Relaxed crystal structures

ZrAu2AsP (P4/nmm), relaxed in r2SCAN+rVV10:
{"group": "P4/nmm", "origin": 2, "cell": {"a": 3.738, "c": 13.282}, "sites": [["Zr", "2c", 0.25, 0.25, 0.1513], ["Au", "2c", 0.25, 0.25, 0.3844], ["Au", "2c", 0.25, 0.25, 0.589], ["As", "2c", 0.25, 0.25, 0.7777], ["P", "2a", 0.75, 0.25, 0]]}

ZrAu2AsP (P3m1), relaxed in r2SCAN+rVV10:
{"group": "P3m1", "cell": {"a": 4.084, "c": 6.602}, "sites": [["Zr", "1a", 0, 0, 0], ["P", "1b", "1/3", "2/3", 0.2284], ["Au", "1c", "2/3", "1/3", 0.3085], ["Au", "1b", "1/3", "2/3", 0.6121], ["As", "1c", "2/3", "1/3", 0.7798]]}

ZrAsP (Pnma), relaxed in r2SCAN+rVV10:
{"group": "Pnma", "cell": {"a": 6.654, "b": 3.611, "c": 8.99}, "sites": [["Zr", "4c", 0.2156, 0.25, 0.3397], ["P", "4c", 0.0906, 0.25, 0.6523], ["As", "4c", 0.1211, 0.25, 0.043]]}

ZrAsP (Pnma), relaxed in r2SCAN+rVV10:
{"group": "Pnma", "cell": {"a": 6.655, "b": 3.611, "c": 8.872}, "sites": [["Zr", "4c", 0.2282, 0.25, 0.3369], ["As", "4c", 0.089, 0.25, 0.6428], ["P", "4c", 0.1054, 0.25, 0.0385]]}

ZrAu2AsP (P21/m), relaxed in r2SCAN+rVV10:
{"group": "P2_1/m", "cell": {"a": 8.852, "b": 3.611, "c": 44.549, "beta": 94.91}, "sites": [["Zr", "2e", 0.3515, 0.25, 0.0343], ["Zr", "2e", 0.8543, 0.75, 0.0406], ["Zr", "2e", 0.2095, 0.25, 0.1093], ["Zr", "2e", 0.7136, 0.75, 0.1155], ["Zr", "2e", 0.4192, 0.25, 0.1841], ["Zr", "2e", 0.9183, 0.75, 0.191], ["Zr", "2e", 0.2652, 0.25, 0.2566], ["Zr", "2e", 0.772, 0.75, 0.2657], ["As", "2e", 0.6482, 0.25, 0.0133], ["As", "2e", 0.169, 0.75, 0.0616], ["As", "2e", 0.8954, 0.25, 0.0882], ["As", "2e", 0.4167, 0.75, 0.1363], ["As", "2e", 0.7143, 0.25, 0.1631], ["As", "2e", 0.2328, 0.75, 0.21], ["As", "2e", 0.9522, 0.25, 0.2395], ["As", "2e", 0.4759, 0.75, 0.2795], ["P", "2e", 0.0454, 0.25, 0.0159], ["P", "2e", 0.5638, 0.75, 0.0591], ["P", "2e", 0.5005, 0.25, 0.0909], ["P", "2e", 1.0185, 0.75, 0.1341], ["P", "2e", 0.1094, 0.25, 0.1659], ["P", "2e", 0.6309, 0.75, 0.2087], ["P", "2e", 0.5614, 0.25, 0.2412], ["P", "2e", 0.1016, 0.75, 0.2865], ["Au", "2e", 0.2141, 0.25, 0.3223], ["Au", "2e", 0.7078, 0.25, 0.3178], ["Au", "2e", 0.4711, 0.75, 0.3346], ["Au", "2e", 0.9441, 0.75, 0.3287], ["Au", "2e", 0.2297, 0.75, 0.3728], ["Au", "2e", 0.7393, 0.75, 0.3751], ["Au", "2e", 0.4888, 0.25, 0.3818], ["Au", "2e", 0.9864, 0.25, 0.3778], ["Au", "2e", 0.2481, 0.25, 0.4239], ["Au", "2e", 0.7502, 0.25, 0.4264], ["Au", "2e", 0.5002, 0.75, 0.4289], ["Au", "2e", 0.998, 0.75, 0.4262], ["Au", "2e", 0.2495, 0.75, 0.4737], ["Au", "2e", 0.7526, 0.75, 0.4765], ["Au", "2e", 0.5005, 0.25, 0.4762], ["Au", "2e", 1.0011, 0.25, 0.4752]]}

ZrAsP (P4/nmm), relaxed in r2SCAN+rVV10:
{"group": "P4/nmm", "origin": 2, "cell": {"a": 3.683, "c": 8.034}, "sites": [["Zr", "2c", 0.25, 0.25, 0.2799], ["P", "2c", 0.25, 0.25, 0.6201], ["As", "2a", 0.75, 0.25, 0]]}

ZrAu2AsP (P21/m), relaxed in r2SCAN+rVV10:
{"group": "P2_1/m", "cell": {"a": 6.646, "b": 3.622, "c": 51.507, "beta": 91.17}, "sites": [["Zr", "2e", 0.7325, 0.25, 0.0281], ["Zr", "2e", 0.2373, 0.25, 0.058], ["Zr", "2e", 0.79, 0.75, 0.1142], ["Zr", "2e", 0.2946, 0.75, 0.1441], ["Zr", "2e", 0.7601, 0.25, 0.2003], ["Zr", "2e", 0.2642, 0.25, 0.2301], ["Zr", "2e", 0.7983, 0.75, 0.2862], ["As", "2e", 0.4149, 0.75, 0.0246], ["As", "2e", 0.9207, 0.75, 0.0615], ["As", "2e", 0.1065, 0.25, 0.1106], ["As", "2e", 0.6125, 0.25, 0.1476], ["As", "2e", 0.4425, 0.75, 0.1966], ["As", "2e", 0.9471, 0.75, 0.2342], ["As", "2e", 0.1098, 0.25, 0.2817], ["P", "2e", 0.1064, 0.25, 0.0066], ["P", "2e", 0.618, 0.25, 0.0795], ["P", "2e", 0.4094, 0.75, 0.0928], ["P", "2e", 0.9212, 0.75, 0.1657], ["P", "2e", 0.1342, 0.25, 0.1789], ["P", "2e", 0.6409, 0.25, 0.2516], ["P", "2e", 0.4331, 0.75, 0.2643], ["Au", "2e", 0.3033, 0.75, 0.3107], ["Au", "2e", 0.6259, 0.25, 0.324], ["Au", "2e", 0.9247, 0.75, 0.3407], ["Au", "2e", 0.2341, 0.25, 0.3523], ["Au", "2e", 0.5402, 0.75, 0.367], ["Au", "2e", 0.848, 0.25, 0.3826], ["Au", "2e", 0.162, 0.75, 0.3941], ["Au", "2e", 0.4717, 0.25, 0.4093], ["Au", "2e", 0.7838, 0.75, 0.4238], ["Au", "2e", 0.098, 0.25, 0.4365], ["Au", "2e", 0.4071, 0.75, 0.4512], ["Au", "2e", 0.7204, 0.25, 0.4653], ["Au", "2e", 0.0316, 0.75, 0.4789], ["Au", "2e", 0.3436, 0.25, 0.493]]}

ZrAu2AsP (P21/m), relaxed in r2SCAN+rVV10:
{"group": "P2_1/m", "cell": {"a": 6.679, "b": 3.623, "c": 58.941, "beta": 87.26}, "sites": [["Zr", "2e", 0.7177, 0.25, 0.0246], ["Zr", "2e", 0.2067, 0.25, 0.0507], ["Zr", "2e", 0.7299, 0.75, 0.0998], ["Zr", "2e", 0.219, 0.75, 0.1258], ["Zr", "2e", 0.6547, 0.25, 0.1751], ["Zr", "2e", 0.1432, 0.25, 0.2007], ["Zr", "2e", 0.6642, 0.75, 0.2514], ["Zr", "2e", 0.1586, 0.75, 0.2735], ["As", "2e", 0.4026, 0.75, 0.0215], ["As", "2e", 0.889, 0.75, 0.0538], ["As", "2e", 0.0474, 0.25, 0.0966], ["As", "2e", 0.534, 0.25, 0.129], ["As", "2e", 0.3399, 0.75, 0.1716], ["As", "2e", 0.8235, 0.75, 0.2047], ["As", "2e", -0.0217, 0.25, 0.2464], ["As", "2e", 0.4574, 0.25, 0.28], ["P", "2e", 0.1023, 0.25, 0.0058], ["P", "2e", 0.5756, 0.25, 0.0694], ["P", "2e", 0.3612, 0.75, 0.081], ["P", "2e", 0.8345, 0.75, 0.1447], ["P", "2e", 0.0392, 0.25, 0.1562], ["P", "2e", 0.5156, 0.25, 0.2198], ["P", "2e", 0.3022, 0.75, 0.2303], ["P", "2e", 0.8183, 0.75, 0.2969], ["Au", "2e", 0.3441, 0.75, 0.3163], ["Au", "2e", 0.0151, 0.25, 0.3126], ["Au", "2e", 0.7142, 0.75, 0.337], ["Au", "2e", 0.4074, 0.25, 0.3513], ["Au", "2e", 0.0902, 0.75, 0.3565], ["Au", "2e", 0.798, 0.25, 0.3729], ["Au", "2e", 0.4846, 0.75, 0.3857], ["Au", "2e", 0.1668, 0.25, 0.3956], ["Au", "2e", 0.8581, 0.75, 0.4092], ["Au", "2e", 0.542, 0.25, 0.4215], ["Au", "2e", 0.2278, 0.75, 0.4326], ["Au", "2e", 0.9151, 0.25, 0.4455], ["Au", "2e", 0.5993, 0.75, 0.4578], ["Au", "2e", 0.2853, 0.25, 0.4694], ["Au", "2e", 0.9714, 0.75, 0.4818], ["Au", "2e", 0.6575, 0.25, 0.4941]]}

ZrAu2AsP (Pm), relaxed in r2SCAN+rVV10:
{"group": "Pm", "cell": {"a": 6.479, "b": 3.715, "c": 64.591, "beta": 91.97}, "sites": [["P", "1a", 0, 0, 0], ["P", "1b", 0.5403, 0.5, -0.0019], ["P", "1a", 0.6956, 0, 0.0477], ["P", "1b", 0.2039, 0.5, 0.047], ["P", "1a", 0.0505, 0, 0.0956], ["P", "1b", 0.5504, 0.5, 0.0956], ["P", "1a", 0.4016, 0, 0.1439], ["P", "1b", 0.9015, 0.5, 0.1439], ["P", "1a", 0.0836, 0, 0.1922], ["P", "1b", 0.5835, 0.5, 0.1922], ["P", "1a", 0.7655, 0, 0.2405], ["P", "1b", 0.2656, 0.5, 0.2406], ["P", "1a", 0.1163, 0, 0.289], ["P", "1b", 0.6171, 0.5, 0.2889], ["P", "1a", 0.4711, 0, 0.337], ["P", "1b", 0.9643, 0.5, 0.3377], ["Zr", "1a", 0.3606, 0, 0.0202], ["Zr", "1b", 0.8557, 0.5, 0.0224], ["Zr", "1a", 0.3746, 0, 0.0729], ["Zr", "1b", 0.8764, 0.5, 0.0732], ["Zr", "1a", 0.7257, 0, 0.118], ["Zr", "1b", 0.2253, 0.5, 0.118], ["Zr", "1a", 0.7431, 0, 0.1698], ["Zr", "1b", 0.2429, 0.5, 0.1698], ["Zr", "1a", 0.424, 0, 0.2146], ["Zr", "1b", 0.924, 0.5, 0.2146], ["Zr", "1a", 0.4418, 0, 0.2664], ["Zr", "1b", 0.9418, 0.5, 0.2664], ["Zr", "1a", 0.7913, 0, 0.3116], ["Zr", "1b", 0.2918, 0.5, 0.3114], ["Zr", "1a", 0.808, 0, 0.3638], ["Zr", "1b", 0.3073, 0.5, 0.3617], ["As", "1a", 0.1592, 0, 0.3869], ["As", "1b", 0.645, 0.5, 0.3876], ["As", "1a", 0.2872, 0, 0.4233], ["As", "1b", 0.5428, 0.5, 0.4236], ["As", "1a", 0.7548, 0, 0.4691], ["As", "1b", 0.2483, 0.5, 0.4698], ["As", "1a", 0.0909, 0, 0.4903], ["As", "1b", 0.5927, 0.5, 0.4893], ["As", "1a", 0.4345, 0, 0.5265], ["As", "1b", 0.9352, 0.5, 0.5262], ["As", "1a", 0.7758, 0, 0.5463], ["As", "1b", 0.2739, 0.5, 0.5465], ["As", "1a", 0.1095, 0, 0.5845], ["As", "1b", 0.6224, 0.5, 0.5825], ["As", "1a", 0.4606, 0, 0.6023], ["As", "1b", 0.9503, 0.5, 0.6052], ["Au", "1a", 0.5654, 0, 0.6392], ["Au", "1b", 0.8899, 0.5, 0.6444], ["Au", "1a", 0.1799, 0, 0.6571], ["Au", "1b", 0.482, 0.5, 0.6698], ["Au", "1a", 0.7988, 0, 0.6782], ["Au", "1b", 0.1042, 0.5, 0.6908], ["Au", "1a", 0.4193, 0, 0.7024], ["Au", "1b", 0.7318, 0.5, 0.7125], ["Au", "1a", 0.0413, 0, 0.724], ["Au", "1b", 0.3552, 0.5, 0.7352], ["Au", "1a", 0.6677, 0, 0.7462], ["Au", "1b", -0.0208, 0.5, 0.7573], ["Au", "1a", 0.2917, 0, 0.7683], ["Au", "1b", 0.6041, 0.5, 0.7795], ["Au", "1a", 0.9163, 0, 0.7906], ["Au", "1b", 0.2288, 0.5, 0.8016], ["Au", "1a", 0.5408, 0, 0.8128], ["Au", "1b", 0.8532, 0.5, 0.8238], ["Au", "1a", 0.1657, 0, 0.8348], ["Au", "1b", 0.478, 0.5, 0.8461], ["Au", "1a", 0.7897, 0, 0.8571], ["Au", "1b", 0.1029, 0.5, 0.8679], ["Au", "1a", 0.4162, 0, 0.8796], ["Au", "1b", 0.7258, 0.5, 0.8907], ["Au", "1a", 0.0394, 0, 0.9006], ["Au", "1b", 0.3542, 0.5, 0.913], ["Au", "1a", 0.6594, 0, 0.925], ["Au", "1b", 0.9766, 0.5, 0.9328], ["Au", "1a", 0.2852, 0, 0.9469], ["Au", "1b", 0.5791, 0.5, 0.9598], ["Au", "1a", 0.8962, 0, 0.9639], ["Au", "1b", 0.194, 0.5, 0.9833]]}

ZrAu2AsP (Pmmn), relaxed in r2SCAN+rVV10:
{"group": "Pmmn", "origin": 2, "cell": {"a": 3.586, "b": 3.594, "c": 109.792}, "sites": [["Zr", "2a", 0.25, 0.25, 0.0181], ["Zr", "2a", 0.25, 0.25, 0.092], ["Zr", "2a", 0.25, 0.25, 0.166], ["Zr", "2a", 0.25, 0.25, 0.2399], ["Zr", "2a", 0.25, 0.25, 0.7226], ["Zr", "2a", 0.25, 0.25, 0.7962], ["Zr", "2a", 0.25, 0.25, 0.8702], ["Zr", "2a", 0.25, 0.25, 0.9441], ["Au", "2b", 0.25, 0.75, 0.304], ["Au", "2b", 0.25, 0.75, 0.329], ["Au", "2b", 0.25, 0.75, 0.3543], ["Au", "2b", 0.25, 0.75, 0.3796], ["Au", "2b", 0.25, 0.75, 0.405], ["Au", "2b", 0.25, 0.75, 0.4303], ["Au", "2b", 0.25, 0.75, 0.4557], ["Au", "2b", 0.25, 0.75, 0.481], ["Au", "2b", 0.25, 0.75, 0.5064], ["Au", "2b", 0.25, 0.75, 0.5317], ["Au", "2b", 0.25, 0.75, 0.557], ["Au", "2b", 0.25, 0.75, 0.5824], ["Au", "2b", 0.25, 0.75, 0.6077], ["Au", "2b", 0.25, 0.75, 0.633], ["Au", "2b", 0.25, 0.75, 0.6583], ["Au", "2b", 0.25, 0.75, 0.684], ["As", "2a", 0.25, 0.25, 0.0654], ["As", "2a", 0.25, 0.25, 0.1394], ["As", "2a", 0.25, 0.25, 0.2133], ["As", "2a", 0.25, 0.25, 0.2869], ["As", "2a", 0.25, 0.25, 0.7696], ["As", "2a", 0.25, 0.25, 0.8436], ["As", "2a", 0.25, 0.25, 0.9175], ["As", "2a", 0.25, 0.25, 0.9915], ["P", "2b", 0.25, 0.75, 0.037], ["P", "2b", 0.25, 0.75, 0.1109], ["P", "2b", 0.25, 0.75, 0.1849], ["P", "2b", 0.25, 0.75, 0.2588], ["P", "2b", 0.25, 0.75, 0.7412], ["P", "2b", 0.25, 0.75, 0.8151], ["P", "2b", 0.25, 0.75, 0.8891], ["P", "2b", 0.25, 0.75, 0.963]]}

ZrAu2AsP (Pmm2), relaxed in r2SCAN+rVV10:
{"group": "Pmm2", "cell": {"a": 3.714, "b": 3.738, "c": 116.36}, "sites": [["Zr", "1a", 0, 0, 0.001], ["P", "1d", 0.5, 0.5, -0.0015], ["Zr", "1d", 0.5, 0.5, 0.0221], ["P", "1a", 0, 0, 0.0227], ["Zr", "1a", 0, 0, 0.0451], ["P", "1d", 0.5, 0.5, 0.0449], ["Zr", "1d", 0.5, 0.5, 0.0679], ["P", "1a", 0, 0, 0.0677], ["Zr", "1a", 0, 0, 0.0903], ["P", "1d", 0.5, 0.5, 0.0905], ["Zr", "1d", 0.5, 0.5, 0.1131], ["P", "1a", 0, 0, 0.1131], ["Zr", "1a", 0, 0, 0.1359], ["P", "1d", 0.5, 0.5, 0.1358], ["Zr", "1d", 0.5, 0.5, 0.1585], ["P", "1a", 0, 0, 0.1586], ["Zr", "1a", 0, 0, 0.1813], ["P", "1d", 0.5, 0.5, 0.1812], ["Zr", "1d", 0.5, 0.5, 0.2038], ["P", "1a", 0, 0, 0.204], ["Zr", "1a", 0, 0, 0.2267], ["P", "1d", 0.5, 0.5, 0.2266], ["Zr", "1d", 0.5, 0.5, 0.2494], ["P", "1a", 0, 0, 0.2493], ["Zr", "1a", 0, 0, 0.2718], ["P", "1d", 0.5, 0.5, 0.2721], ["Zr", "1d", 0.5, 0.5, 0.2947], ["P", "1a", 0, 0, 0.2948], ["Zr", "1a", 0, 0, 0.3176], ["P", "1d", 0.5, 0.5, 0.317], ["Zr", "1d", 0.5, 0.5, 0.3383], ["P", "1a", 0, 0, 0.3421], ["As", "1a", 0, 0, 0.3729], ["As", "1a", 0, 0, 0.4011], ["As", "1a", 0, 0, 0.4293], ["As", "1a", 0, 0, 0.4572], ["As", "1a", 0, 0, 0.4854], ["As", "1a", 0, 0, 0.5132], ["As", "1a", 0, 0, 0.5413], ["As", "1a", 0, 0, 0.5692], ["As", "1a", 0, 0, 0.5973], ["As", "1a", 0, 0, 0.6252], ["As", "1a", 0, 0, 0.6533], ["As", "1a", 0, 0, 0.6811], ["As", "1a", 0, 0, 0.7092], ["As", "1a", 0, 0, 0.7371], ["As", "1a", 0, 0, 0.7654], ["As", "1a", 0, 0, 0.7934], ["Au", "1c", 0.5, 0, 0.3584], ["Au", "1b", 0, 0.5, 0.3871], ["Au", "1c", 0.5, 0, 0.4153], ["Au", "1b", 0, 0.5, 0.4433], ["Au", "1c", 0.5, 0, 0.4713], ["Au", "1b", 0, 0.5, 0.4993], ["Au", "1c", 0.5, 0, 0.5272], ["Au", "1b", 0, 0.5, 0.5552], ["Au", "1c", 0.5, 0, 0.5832], ["Au", "1b", 0, 0.5, 0.6112], ["Au", "1c", 0.5, 0, 0.6392], ["Au", "1b", 0, 0.5, 0.6672], ["Au", "1c", 0.5, 0, 0.6952], ["Au", "1b", 0, 0.5, 0.7232], ["Au", "1c", 0.5, 0, 0.7512], ["Au", "1b", 0, 0.5, 0.7793], ["Au", "1c", 0.5, 0, 0.8076], ["Au", "1b", 0, 0.5, 0.8186], ["Au", "1c", 0.5, 0, 0.8308], ["Au", "1b", 0, 0.5, 0.8421], ["Au", "1c", 0.5, 0, 0.8541], ["Au", "1b", 0, 0.5, 0.8655], ["Au", "1c", 0.5, 0, 0.8774], ["Au", "1b", 0, 0.5, 0.8887], ["Au", "1c", 0.5, 0, 0.9007], ["Au", "1b", 0, 0.5, 0.912], ["Au", "1c", 0.5, 0, 0.924], ["Au", "1b", 0, 0.5, 0.9353], ["Au", "1c", 0.5, 0, 0.9474], ["Au", "1b", 0, 0.5, 0.9584], ["Au", "1c", 0.5, 0, 0.9712], ["Au", "1b", 0, 0.5, 0.9814]]}

ZrAu2AsP (P21/m), relaxed in r2SCAN+rVV10:
{"group": "P2_1/m", "cell": {"a": 7.204, "b": 3.637, "c": 54.238, "beta": 90.85}, "sites": [["Zr", "2e", 0.3792, 0.25, 0.0363], ["Zr", "2e", 0.8792, 0.25, 0.0363], ["Zr", "2e", 0.3959, 0.25, 0.1854], ["Zr", "2e", 0.8965, 0.25, 0.1853], ["Zr", "2e", 0.1381, 0.75, 0.1127], ["Zr", "2e", 0.638, 0.75, 0.1127], ["Zr", "2e", 0.1518, 0.75, 0.2613], ["Zr", "2e", 0.658, 0.75, 0.2606], ["As", "2e", 0.1271, 0.75, 0.0173], ["As", "2e", 0.6271, 0.75, 0.0173], ["As", "2e", 0.1444, 0.75, 0.1662], ["As", "2e", 0.6439, 0.75, 0.1663], ["As", "2e", 0.3903, 0.25, 0.1318], ["As", "2e", 0.89, 0.25, 0.1317], ["As", "2e", 0.4077, 0.25, 0.2789], ["As", "2e", 0.9073, 0.25, 0.2807], ["P", "2e", 0.3837, 0.75, 0.0744], ["P", "2e", 0.8838, 0.75, 0.0744], ["P", "2e", 0.1335, 0.25, 0.0746], ["P", "2e", 0.6335, 0.25, 0.0746], ["P", "2e", 0.3998, 0.75, 0.2235], ["P", "2e", 0.9023, 0.75, 0.2232], ["P", "2e", 0.1498, 0.25, 0.2237], ["P", "2e", 0.6512, 0.25, 0.2234], ["Au", "2e", 0.4356, 0.75, 0.3125], ["Au", "2e", 0.7677, 0.25, 0.3225], ["Au", "2e", 0.0567, 0.75, 0.3328], ["Au", "2e", 0.334, 0.25, 0.348], ["Au", "2e", 0.6334, 0.75, 0.3589], ["Au", "2e", 0.9249, 0.25, 0.3711], ["Au", "2e", 0.2159, 0.75, 0.3839], ["Au", "2e", 0.5118, 0.25, 0.3963], ["Au", "2e", 0.8035, 0.75, 0.408], ["Au", "2e", 0.0956, 0.25, 0.4203], ["Au", "2e", 0.3888, 0.75, 0.4328], ["Au", "2e", 0.6827, 0.25, 0.445], ["Au", "2e", 0.9753, 0.75, 0.457], ["Au", "2e", 0.267, 0.25, 0.4695], ["Au", "2e", 0.5601, 0.75, 0.4816], ["Au", "2e", 0.854, 0.25, 0.4938]]}

ZrAu2AsP (Pmmn), relaxed in r2SCAN+rVV10:
{"group": "Pmmn", "origin": 2, "cell": {"a": 3.581, "b": 3.603, "c": 54.968}, "sites": [["Zr", "2a", 0.25, 0.25, 0.0361], ["Zr", "2a", 0.25, 0.25, 0.1837], ["Zr", "2a", 0.25, 0.25, 0.7415], ["Zr", "2a", 0.25, 0.25, 0.8884], ["Au", "2b", 0.25, 0.75, 0.3115], ["Au", "2b", 0.25, 0.75, 0.3614], ["Au", "2b", 0.25, 0.75, 0.4117], ["Au", "2b", 0.25, 0.75, 0.4622], ["Au", "2b", 0.25, 0.75, 0.5126], ["Au", "2b", 0.25, 0.75, 0.563], ["Au", "2b", 0.25, 0.75, 0.6136], ["Au", "2b", 0.25, 0.75, 0.6648], ["As", "2a", 0.25, 0.25, 0.1306], ["As", "2a", 0.25, 0.25, 0.2775], ["As", "2a", 0.25, 0.25, 0.8354], ["As", "2a", 0.25, 0.25, 0.983], ["P", "2b", 0.25, 0.75, 0.0738], ["P", "2b", 0.25, 0.75, 0.2214], ["P", "2b", 0.25, 0.75, 0.7785], ["P", "2b", 0.25, 0.75, 0.9261]]}
